Relaxed structures from a DFT study of Au on Si's site in Si (Fd-3m)

They can include metastable forms and reference structures, such as a clean host or a free molecule. Learned potentials proposed many of the starting structures, and made any amorphous part.

A periodic cell (AuSi255, charge +1), relaxed in HSE06:
256
Lattice="-10.8781 10.8781 10.8781 10.8781 -10.8781 10.8781 10.8781 10.8781 -10.8781" pbc="T T T"
Si 9.527 9.526 -9.517
Si 10.884 8.163 -8.159
Si 8.171 10.892 -8.162
Si 6.808 9.526 -6.809
Si 8.17 8.163 -5.454
Si 10.877 5.438 -5.437
Si 9.516 4.078 -4.077
Si 6.813 6.793 -4.108
Si 12.237 6.799 -4.079
Si 9.516 9.52 -4.081
Si 6.796 12.236 -4.08
Si 4.08 14.956 -4.081
Si 5.458 8.165 -2.767
Si 10.873 2.732 -2.704
Si 16.322 2.723 -2.719
Si 8.151 5.441 -2.721
Si 13.598 5.439 -2.722
Si 10.876 8.159 -2.722
Si 8.152 10.875 -2.719
Si 5.435 13.592 -2.719
Si 4.072 1.376 -1.358
Si 6.782 4.086 -1.359
Si 12.239 4.089 -1.353
Si 4.103 6.775 -1.44
Si 9.513 6.8 -1.364
Si 6.787 9.506 -1.365
Si 12.236 9.509 -1.353
Si 4.066 12.227 -1.365
Si 4.069 17.675 -1.353
Si 9.51 1.37 -1.349
Si 14.966 1.375 -1.346
Si 9.508 12.223 -1.346
Si 6.784 14.948 -1.346
Si 2.689 8.129 -0.182
Si 0.004 0.008 -0.002
Si 5.425 0.014 0.003
Si 10.872 0.011 0.008
Si 16.341 0.024 0.005
Si 2.703 2.742 0.001
Si 8.145 2.733 0.003
Si 13.6 2.731 0.006
Si 10.874 5.446 0.001
Si 5.416 5.455 0.001
Si 8.151 8.154 -0.002
Si 13.601 8.152 0.001
Si 5.391 10.831 -0.009
Si 0.015 10.856 0.001
Si 10.874 10.867 0.006
Si 2.714 13.59 -0.002
Si 8.134 13.574 0.005
Si 0.006 16.314 0.001
Si 5.427 16.314 0.006
Si 2.712 19.041 0.001
Si 4.069 -1.353 1.358
Si 9.502 -1.344 1.36
Si 14.973 -1.344 1.36
Si 1.359 1.37 1.36
Si 6.763 1.395 1.36
Si 12.237 1.371 1.36
Si 17.711 1.395 1.36
Si 9.511 4.089 1.358
Si 14.964 4.089 1.361
Si -1.279 4.161 1.352
Si 3.997 4.161 1.368
Au 1.359 6.799 1.36
Si 6.789 6.799 1.36
Si 12.237 6.799 1.36
Si -1.279 9.437 1.368
Si 3.997 9.437 1.352
Si 9.511 9.509 1.361
Si 1.359 12.228 1.36
Si 6.763 12.203 1.36
Si -1.351 14.951 1.359
Si 4.069 14.951 1.361
Si 1.359 17.677 1.36
Si 10.87 -2.712 2.711
Si 16.327 -2.714 2.712
Si 2.714 0.008 2.722
Si 8.134 0.024 2.715
Si 13.602 0.011 2.712
Si 0.015 2.742 2.719
Si 10.874 2.731 2.714
Si 16.33 2.733 2.717
Si 5.391 2.767 2.729
Si 8.151 5.444 2.722
Si 13.601 5.446 2.719
Si -2.698 5.455 2.719
Si 5.416 8.143 2.719
Si 10.874 8.152 2.719
Si -2.673 10.831 2.729
Si 2.704 10.856 2.719
Si 8.145 10.865 2.717
Si 0.004 13.59 2.722
Si 5.425 13.584 2.717
Si -2.708 16.314 2.714
Si 2.712 16.314 2.719
Si 2.689 5.469 2.903
Si 0.029 8.129 2.903
Si 1.36 -1.355 4.084
Si 6.784 -1.35 4.066
Si 12.237 -1.352 4.062
Si -1.354 1.376 4.079
Si 4.067 1.371 4.085
Si 9.508 1.375 4.066
Si 14.964 1.37 4.069
Si -4.064 4.086 4.079
Si 6.787 4.092 4.085
Si 12.236 4.089 4.073
Si 9.513 6.798 4.084
Si -4.069 9.506 4.085
Si 6.782 9.512 4.079
Si 12.239 9.509 4.073
Si -1.348 12.227 4.085
Si 4.072 12.222 4.079
Si 9.51 12.228 4.069
Si -4.065 14.948 4.066
Si 1.358 14.953 4.084
Si 6.789 14.95 4.069
Si -1.351 17.675 4.073
Si 4.069 17.679 4.073
Si 1.335 4.055 4.161
Si -1.385 6.775 4.161
Si 4.103 6.823 4.161
Si 1.384 9.543 4.161
Si 2.719 -2.718 5.442
Si 8.145 -2.716 5.413
Si 13.6 -2.716 5.411
Si 0.001 0.007 5.441
Si 5.435 0.006 5.439
Si 10.874 0.013 5.413
Si 16.324 0.007 5.423
Si -2.717 2.723 5.446
Si 8.152 2.723 5.439
Si 13.602 2.732 5.424
Si -5.432 5.441 5.441
Si 10.876 5.439 5.442
Si 8.151 8.157 5.441
Si -5.434 10.875 5.439
Si 5.435 10.875 5.446
Si 10.873 10.866 5.424
Si -2.717 13.592 5.439
Si 2.718 13.591 5.441
Si 8.151 13.591 5.423
Si 5.426 16.313 5.424
Si 2.726 2.7 5.487
Si -0.013 5.427 5.508
Si 5.458 5.433 5.488
Si -2.74 8.165 5.487
Si 2.731 8.171 5.508
Si -0.007 10.898 5.487
Si 6.783 -4.073 6.77
Si 12.237 -4.079 6.759
Si 4.08 -1.358 6.801
Si 14.959 -1.357 6.77
Si 9.502 -1.344 6.756
Si 1.353 1.345 6.828
Si 6.796 1.362 6.8
Si 12.231 1.375 6.77
Si -1.376 4.064 6.842
Si 4.081 4.077 6.828
Si 9.516 4.078 6.801
Si -4.095 6.793 6.828
Si 1.359 6.799 6.84
Si 6.813 6.805 6.828
Si 12.237 6.799 6.799
Si -6.798 9.52 6.801
Si -1.363 9.521 6.828
Si 4.094 9.534 6.842
Si 9.516 9.52 6.797
Si -4.078 12.236 6.8
Si 6.8 12.24 6.798
Si 1.365 12.253 6.828
Si 4.08 14.956 6.797
Si 13.609 -5.451 8.09
Si 8.138 -5.446 8.111
Si 10.865 -2.707 8.09
Si 13.604 0.02 8.111
Si 5.446 -2.721 8.157
Si 2.723 -0.012 8.175
Si 8.161 -0.003 8.152
Si -0.004 2.707 8.185
Si 5.445 2.713 8.175
Si 10.879 2.712 8.157
Si -2.733 5.436 8.185
Si 2.722 5.436 8.187
Si 8.17 5.435 8.175
Si 13.597 5.438 8.157
Si -5.452 8.163 8.175
Si -0.004 8.162 8.187
Si 5.451 8.162 8.185
Si 10.877 8.16 8.157
Si -2.727 10.885 8.175
Si 2.723 10.891 8.185
Si 8.161 10.884 8.159
Si -5.443 13.601 8.152
Si 12.262 -6.823 9.438
Si 9.493 -4.055 9.437
Si 12.213 -1.335 9.438
Si 9.53 -9.507 9.513
Si 6.809 -6.786 9.513
Si 4.083 -4.08 9.515
Si 6.814 -1.366 9.52
Si 9.524 1.344 9.52
Si 4.086 1.35 9.529
Si 1.359 4.072 9.536
Si 6.808 4.072 9.529
Si 12.238 4.075 9.515
Si -1.368 6.798 9.536
Si 4.086 6.8 9.536
Si 9.527 6.801 9.525
Si -4.09 9.526 9.529
Si 1.36 9.526 9.536
Si 6.813 9.528 9.532
Si 10.907 -5.409 10.696
Si 8.205 -8.111 10.869
Si 5.446 -5.434 10.876
Si 8.18 -2.735 10.879
Si 5.452 -0.013 10.882
Si 2.724 2.709 10.886
Si 8.171 2.706 10.882
Si -0.008 5.432 10.887
Si 5.449 5.434 10.886
Si -2.731 8.164 10.886
Si 2.726 8.166 10.887
Si 8.17 8.162 10.884
Si 6.808 -4.079 12.238
Si 4.086 -1.369 12.237
Si 1.359 1.349 12.238
Si 6.833 1.325 12.238
Si -1.376 4.064 12.238
Si 4.094 4.064 12.238
Si -4.091 6.799 12.238
Si 1.359 6.799 12.238
Si 6.809 6.799 12.238
Si 5.446 -2.724 13.6
Si 2.722 -0.012 13.592
Si -0.006 2.709 13.59
Si 5.463 2.696 13.593
Si -2.731 5.434 13.59
Si 2.726 5.432 13.589
Si -5.451 8.162 13.592
Si 4.088 1.345 14.945
Si 1.36 4.072 14.94
Si -1.368 6.8 14.94
Si 4.086 6.799 14.94
Si 4.083 -4.078 14.962
Si 2.72 -2.719 16.32
Si 2.723 2.707 16.291
Si -0.004 5.436 16.289
Si 5.451 5.436 16.291
Si 1.365 1.345 17.648
Si -1.363 4.077 17.648
Si 4.094 4.064 17.634
Si 2.718 0.007 19.036
Si -0.007 2.7 18.989
Si 1.358 -1.355 20.393

A periodic cell (AuSi255, net moment 1 μB), relaxed in r2SCAN:
256
Lattice="-10.8885 10.8885 10.8885 10.8885 -10.8885 10.8885 10.8885 10.8885 -10.8885" pbc="T T T"
Si 8.184 10.891 -8.185
Si 6.835 9.523 -6.835
Si 12.246 9.524 -6.811
Si 8.174 8.16 -5.454
Si 13.605 8.159 -5.451
Si 5.489 10.892 -5.488
Si 5.444 5.445 -5.444
Si 4.08 4.09 -4.08
Si 9.527 4.08 -4.078
Si 14.973 4.083 -4.081
Si 6.815 6.802 -4.088
Si 12.247 6.795 -4.091
Si 4.151 9.521 -4.148
Si 9.531 9.525 -4.091
Si 6.819 12.251 -4.094
Si 4.085 14.967 -4.084
Si 2.825 10.899 -2.819
Si 5.438 2.728 -2.716
Si 10.888 2.719 -2.719
Si 16.341 2.731 -2.717
Si 8.169 5.444 -2.72
Si 13.607 5.441 -2.723
Si 2.722 5.459 -2.72
Si 5.459 8.167 -2.731
Si 10.888 8.162 -2.728
Si 8.173 10.887 -2.728
Si 5.463 13.616 -2.73
Si 2.715 16.312 -2.715
Si 1.483 9.627 -1.455
Si 4.075 1.367 -1.355
Si 9.524 1.359 -1.359
Si 14.979 1.365 -1.359
Si 1.358 4.101 -1.357
Si 6.804 4.087 -1.359
Si 12.248 4.081 -1.359
Si 4.089 6.819 -1.365
Si 9.529 6.805 -1.36
Si 14.964 6.804 -1.362
Si 6.816 9.527 -1.365
Si 12.246 9.526 -1.366
Si 4.112 12.247 -1.378
Si 1.356 14.938 -1.354
Si 4.076 17.681 -1.357
Si 1.351 20.411 -1.351
Si -0.001 0.002 0.001
Si 5.436 0.001 0.002
Si 10.887 -0.002 0
Si 16.339 0.001 0
Si 2.717 2.735 0.001
Si 8.163 2.723 0.001
Si 13.611 2.721 0
Si 10.888 5.443 0.001
Si -0.001 5.472 0.001
Si 5.445 5.453 0
Si 2.726 8.209 -0.024
Si 8.171 8.167 0.002
Si 13.604 8.167 -0.001
Au -0.005 10.791 0.006
Si 5.459 10.889 -0.002
Si 2.726 13.57 -0.005
Si -0.001 16.311 0
Si 5.443 16.323 0
Si 2.717 19.046 0.002
Si 1.344 6.863 1.345
Si 9.522 -1.36 1.361
Si 1.357 1.369 1.358
Si 6.796 1.366 1.36
Si 12.25 1.359 1.36
Si 17.7 1.366 1.356
Si -1.36 4.101 1.359
Si 4.073 4.103 1.36
Si 9.527 4.081 1.36
Si 14.97 4.085 1.361
Si 6.811 6.805 1.363
Si 12.246 6.806 1.361
Si 4.103 9.526 1.36
Si 9.529 9.527 1.367
Si 1.418 12.194 1.387
Si 6.815 12.248 1.364
Si 4.085 14.954 1.359
Si 1.359 17.678 1.359
Si -1.354 20.411 1.353
Si 10.886 -2.72 2.72
Si 2.714 0 2.715
Si 8.158 0.001 2.719
Si 13.616 -0.001 2.717
Si 0 2.735 2.717
Si 5.434 2.731 2.718
Si 10.887 2.719 2.72
Si 16.337 2.727 2.716
Si 8.168 5.441 2.724
Si 13.606 5.444 2.721
Si 2.707 5.481 2.708
Si -0.032 8.217 2.712
Si 5.456 8.165 2.726
Si 10.888 8.162 2.729
Si 8.172 10.89 2.731
Si -0.002 13.554 2.703
Si 5.451 13.605 2.725
Si -2.717 16.311 2.716
Si 2.718 16.312 2.717
Si 0 19.045 2.717
Si 2.761 10.867 2.756
Si 9.526 -4.081 4.082
Si 6.799 -1.363 4.079
Si 12.253 -1.361 4.077
Si -1.356 1.367 4.075
Si 4.07 1.366 4.072
Si 9.524 1.358 4.078
Si 14.981 1.362 4.073
Si -4.082 4.089 4.081
Si 1.359 4.104 4.073
Si 6.802 4.083 4.082
Si 12.248 4.081 4.078
Si -1.367 6.824 4.082
Si 4.082 6.812 4.083
Si 9.528 6.797 4.091
Si 14.96 6.801 4.089
Si 1.356 9.528 4.092
Si 6.814 9.525 4.091
Si 12.244 9.525 4.092
Si -1.377 12.241 4.1
Si 4.108 12.25 4.106
Si 1.358 14.943 4.072
Si -4.087 14.967 4.085
Si -1.358 17.679 4.075
Si 4.078 17.683 4.08
Si 5.445 -5.445 5.446
Si 8.164 -2.72 5.44
Si 13.62 -2.719 5.434
Si 0 0.001 5.437
Si 5.424 -0.004 5.428
Si 10.89 0 5.435
Si -2.715 2.728 5.438
Si 2.716 2.732 5.435
Si 8.163 2.715 5.442
Si 13.616 2.724 5.432
Si -5.446 5.445 5.446
Si 5.442 5.444 5.444
Si -0.003 5.457 5.441
Si 2.722 8.168 5.45
Si 2.724 13.603 5.448
Si -0.001 16.315 5.436
Si 10.889 -5.429 5.451
Si 10.888 5.429 5.452
Si -2.734 8.168 5.456
Si 8.171 8.159 5.452
Si 13.601 8.16 5.456
Si -5.492 10.892 5.49
Si -0.004 10.888 5.454
Si 5.462 10.884 5.462
Si -2.728 13.612 5.455
Si 9.528 -6.784 6.817
Si 6.804 -4.076 6.807
Si 12.253 -4.06 6.812
Si 4.073 -1.364 6.799
Si 9.53 -1.359 6.797
Si 1.358 1.366 6.797
Si 6.779 1.361 6.784
Si 12.265 1.355 6.787
Si -1.36 4.09 6.802
Si 4.078 4.084 6.803
Si 9.529 4.058 6.814
Si -4.088 6.803 6.814
Si 1.36 6.808 6.808
Si 6.808 6.795 6.81
Si 12.245 6.791 6.814
Si -6.837 9.524 6.837
Si -1.367 9.527 6.813
Si 4.088 9.525 6.811
Si 9.529 9.524 6.813
Si 1.362 12.246 6.812
Si -4.094 12.25 6.816
Si 6.817 12.255 6.818
Si 8.126 -0.021 8.135
Si 10.887 -8.153 8.173
Si 8.18 -5.408 8.182
Si 5.432 -2.723 8.164
Si 10.915 -2.665 8.183
Si 2.715 0.001 8.159
Si -0.001 2.725 8.163
Si 5.436 2.717 8.164
Si 10.889 2.67 8.181
Si -2.719 5.447 8.169
Si 2.72 5.444 8.167
Si 8.169 5.424 8.172
Si -5.455 8.161 8.175
Si 0.001 8.169 8.17
Si 5.449 8.16 8.17
Si 10.886 8.157 8.173
Si -8.186 10.891 8.186
Si -2.73 10.887 8.172
Si 2.729 10.89 8.171
Si 8.173 10.888 8.175
Si 9.529 -9.52 9.532
Si 6.813 -6.786 9.53
Si 9.541 -4.026 9.546
Si 6.785 -1.364 9.531
Si 9.477 1.306 9.495
Si -1.359 1.361 9.525
Si 4.072 1.359 9.526
Si -4.074 4.084 9.528
Si 1.358 4.084 9.527
Si 6.805 4.063 9.53
Si -1.36 6.808 9.529
Si 4.086 6.8 9.528
Si 9.528 6.79 9.53
Si -4.092 9.525 9.531
Si 1.365 9.528 9.529
Si 6.809 9.524 9.53
Si 8.169 -8.154 10.888
Si 5.439 -5.438 10.89
Si 8.156 -2.685 10.917
Si -0.001 -0.001 10.889
Si 5.428 0 10.892
Si -2.717 2.721 10.89
Si 2.715 2.721 10.889
Si 8.166 2.678 10.893
Si -0.001 5.446 10.889
Si 5.445 5.433 10.89
Si -2.727 8.165 10.889
Si 2.726 8.165 10.889
Si 8.169 8.157 10.887
Si 9.532 4.049 12.243
Si -4.086 6.801 12.25
Si 1.359 6.808 12.249
Si 6.811 6.792 12.247
Si -6.811 9.524 12.248
Si 4.09 9.525 12.247
Si 6.794 -4.074 12.255
Si 4.071 -1.362 12.255
Si 9.401 -1.274 12.349
Si 1.357 1.361 12.254
Si 6.777 1.356 12.267
Si -1.359 4.084 12.251
Si 4.073 4.084 12.251
Si 8.164 -5.431 13.611
Si 5.427 -2.722 13.622
Si 2.714 -0.001 13.618
Si -0.001 2.726 13.617
Si 5.425 2.726 13.619
Si -2.722 5.444 13.611
Si 2.717 5.447 13.61
Si -5.451 8.16 13.608
Si 5.453 8.161 13.604
Si 8.061 0.006 13.709
Si 6.734 -1.368 15.039
Si -1.359 1.366 14.982
Si 4.069 1.362 14.983
Si -4.08 4.084 14.975
Si 1.358 4.092 14.978
Si 4.086 6.803 14.965
Si -0.002 0.001 16.342
Si -2.717 2.732 16.344
Si 2.713 2.729 16.341
Si 1.354 1.367 17.703

A periodic cell (AuSi255, net moment 1 μB), relaxed in HSE06:
256
Lattice="-10.8781 10.8781 10.8781 10.8781 -10.8781 10.8781 10.8781 10.8781 -10.8781" pbc="T T T"
Si 8.161 10.877 -8.151
Si 9.522 6.801 -6.796
Si 6.798 9.518 -6.793
Si 6.794 14.928 -6.762
Si 10.886 5.443 -5.436
Si 5.433 5.461 -5.415
Si 8.162 8.161 -5.435
Si 5.434 10.876 -5.435
Si 8.163 13.577 -5.416
Si 5.435 16.305 -5.42
Si 4.068 4.092 -4.069
Si 9.526 4.09 -4.069
Si 6.8 6.814 -4.065
Si 12.255 6.805 -4.081
Si 9.529 9.517 -4.077
Si 6.796 12.223 -4.066
Si 4.07 14.946 -4.069
Si 5.433 2.731 -2.713
Si 10.893 2.734 -2.715
Si 8.163 5.45 -2.713
Si 13.635 5.465 -2.721
Si 5.431 8.167 -2.714
Si 10.895 8.162 -2.719
Si 8.165 10.87 -2.714
Si 5.433 13.586 -2.713
Si 4.069 1.37 -1.359
Si 9.526 1.37 -1.36
Si 14.963 1.361 -1.358
Si 20.389 1.361 -1.36
Si 6.798 4.09 -1.359
Si 12.263 4.099 -1.362
Si 17.676 4.078 -1.359
Si 4.066 6.807 -1.36
Si 9.53 6.807 -1.359
Si 6.798 9.518 -1.359
Si 4.066 12.229 -1.359
Si 6.798 14.946 -1.359
Si 4.069 17.666 -1.36
Si 5.435 0.006 -0.005
Si 10.881 0.002 -0.004
Si 16.32 0.001 0.003
Si 2.702 2.734 -0.003
Si 8.163 2.731 -0.005
Si 13.604 2.723 -0.001
Si 19.033 2.719 0.004
Si 5.433 5.45 -0.005
Si 10.897 5.452 -0.002
Si 2.701 8.162 0
Si 8.165 8.166 -0.004
Si 5.431 10.87 -0.004
Si 2.699 13.584 -0.003
Si 8.163 13.586 -0.005
Si 5.433 16.306 -0.005
Si 2.714 19.034 -0.004
Si 6.799 1.368 1.348
Si 6.796 6.813 1.347
Si 6.8 12.223 1.347
Si 14.96 -1.36 1.36
Si 20.392 -1.359 1.359
Si 1.351 1.363 1.353
Si 12.241 1.362 1.354
Si 17.678 1.359 1.367
Si -1.369 4.079 1.368
Si 4.07 4.09 1.351
Si 9.528 4.092 1.351
Si 14.96 4.082 1.361
Si 1.34 6.805 1.362
Si 12.269 6.811 1.35
Si -1.384 9.517 1.397
Si 4.067 9.517 1.359
Si 9.529 9.519 1.359
Si 1.328 12.226 1.351
Si 4.068 14.945 1.35
Si 1.355 17.674 1.354
Si 16.314 -2.719 2.727
Si 2.712 0.002 2.703
Si 8.158 0.003 2.702
Si 13.599 0.001 2.714
Si -0.002 2.719 2.722
Si 5.435 2.731 2.701
Si 10.881 2.725 2.709
Si 16.316 2.718 2.726
Si 2.709 5.443 2.717
Si 13.603 5.44 2.724
Si 8.163 5.46 2.698
Si -0.005 8.157 2.742
Si 5.434 8.161 2.716
Si 10.894 8.161 2.714
Si 2.702 10.876 2.714
Si 8.162 10.875 2.716
Si -0.007 13.596 2.724
Si 5.433 13.575 2.696
Si -2.72 16.319 2.726
Si 2.714 16.311 2.708
Si -0.004 19.036 2.714
Si -2.717 5.399 2.774
Si -2.715 10.89 2.765
Si 6.794 4.108 4.044
Si 6.802 14.926 4.042
Si 14.949 -4.075 4.089
Si 1.359 -1.359 4.067
Si 6.798 -1.36 4.053
Si 12.237 -1.361 4.067
Si -1.353 1.356 4.089
Si 4.07 1.369 4.051
Si 9.517 1.365 4.06
Si 14.952 1.358 4.082
Si 1.358 4.079 4.082
Si 12.236 4.08 4.078
Si -1.362 6.793 4.1
Si 4.074 6.801 4.077
Si 9.525 6.803 4.071
Si 14.948 6.789 4.108
Si -4.08 9.518 4.106
Si 1.358 9.519 4.093
Si 6.798 9.518 4.075
Si -1.352 12.248 4.109
Si 4.071 12.234 4.071
Si -4.076 14.988 4.117
Si 1.36 14.957 4.078
Si 4.079 17.67 4.059
Si 2.722 -2.721 5.417
Si 8.163 -2.731 5.394
Si 13.58 -2.717 5.445
Si 0.016 -0.002 5.445
Si 5.432 0.01 5.395
Si 10.873 0.001 5.417
Si 2.725 2.718 5.436
Si 13.587 2.715 5.443
Si 8.161 2.759 5.386
Si 5.438 5.44 5.434
Si 10.876 5.439 5.438
Si 2.721 8.157 5.445
Si 8.161 8.159 5.433
Si 5.435 10.877 5.433
Si 10.875 10.879 5.445
Si 2.719 13.597 5.438
Si 8.158 13.596 5.434
Si 5.434 16.274 5.383
Si 0.003 5.433 5.451
Si -2.72 8.155 5.458
Si 13.591 8.156 5.457
Si -5.441 10.882 5.458
Si 0.005 10.88 5.457
Si -2.718 13.61 5.459
Si 6.817 -4.142 6.708
Si 6.778 1.418 6.712
Si 9.514 -6.797 6.799
Si 12.206 -4.067 6.809
Si 4.101 -1.364 6.762
Si 9.494 -1.358 6.763
Si 14.945 -1.359 6.801
Si 1.39 1.347 6.809
Si 12.218 1.353 6.797
Si -1.351 4.067 6.809
Si 4.082 4.077 6.799
Si 9.51 4.079 6.792
Si -4.079 6.79 6.811
Si 1.363 6.796 6.806
Si 6.8 6.8 6.793
Si 12.229 6.795 6.807
Si -6.802 9.518 6.81
Si -1.358 9.519 6.81
Si 4.082 9.519 6.8
Si 9.513 9.518 6.8
Si -4.081 12.246 6.811
Si 1.367 12.241 6.807
Si 6.796 12.237 6.793
Si 4.086 14.957 6.792
Si 5.517 -2.751 8.016
Si 8.082 0.027 8.021
Si 10.87 -8.155 8.16
Si 8.148 -5.437 8.154
Si 13.577 -5.426 8.162
Si 10.83 -2.704 8.167
Si 2.768 -0.016 8.167
Si 13.579 -0.004 8.16
Si 0.019 2.706 8.162
Si 5.447 2.717 8.156
Si 10.838 2.693 8.158
Si -2.715 5.428 8.165
Si 2.726 5.435 8.16
Si 8.154 5.439 8.156
Si 13.581 5.424 8.163
Si -5.443 8.152 8.165
Si 0.003 8.156 8.164
Si 5.442 8.158 8.157
Si 10.87 8.158 8.163
Si -8.164 10.88 8.164
Si -2.717 10.884 8.165
Si 2.726 10.879 8.163
Si 8.153 10.879 8.157
Si 5.441 13.597 8.156
Si 12.211 -6.779 9.521
Si 4.156 -4.032 9.498
Si 9.439 -4.032 9.538
Si 1.385 -1.36 9.519
Au 6.791 -1.36 9.519
Si 12.211 -1.36 9.519
Si 4.157 1.312 9.54
Si 9.44 1.312 9.5
Si -1.348 1.351 9.518
Si 1.385 4.06 9.521
Si 6.798 4.08 9.519
Si 12.211 4.06 9.517
Si -1.352 6.788 9.519
Si 4.085 6.797 9.518
Si 9.511 6.797 9.52
Si -4.08 9.518 9.519
Si 1.364 9.518 9.519
Si 6.798 9.518 9.519
Si 12.232 9.518 9.519
Si 5.447 -5.436 10.882
Si 10.838 -5.413 10.88
Si 2.768 -2.704 10.871
Si 0.017 -0.004 10.878
Si 10.83 -0.016 10.871
Si 2.757 2.693 10.881
Si 8.148 2.717 10.883
Si 0.015 5.424 10.875
Si 5.441 5.439 10.882
Si 10.87 5.436 10.877
Si -2.717 8.152 10.873
Si 2.726 8.158 10.875
Si 8.153 8.158 10.881
Si 10.87 10.879 10.875
Si 8.081 -2.746 11.017
Si 5.517 0.031 11.022
Si 1.377 1.353 12.241
Si -1.352 4.068 12.229
Si 4.086 4.079 12.246
Si 9.514 4.077 12.239
Si -4.081 6.79 12.226
Si 1.367 6.795 12.231
Si 6.796 6.8 12.245
Si -6.802 9.519 12.227
Si -1.358 9.518 12.227
Si 6.778 -4.138 12.326
Si 4.101 -1.356 12.276
Si 6.817 1.422 12.33
Si 5.432 -2.73 13.643
Si 2.722 0.001 13.621
Si 0.008 2.715 13.595
Si -2.718 5.427 13.579
Si 2.719 5.44 13.6
Si -5.441 8.155 13.58
Si 0.005 8.156 13.581
Si 5.434 2.762 13.655
Si -1.352 6.789 14.929
Si 1.359 -1.361 14.971
Si -1.356 1.357 14.956
Si 4.079 1.366 14.978
Si 1.36 4.08 14.96
Si 2.714 2.725 16.329
Si -0.007 5.44 16.314
Si 1.355 1.362 17.684
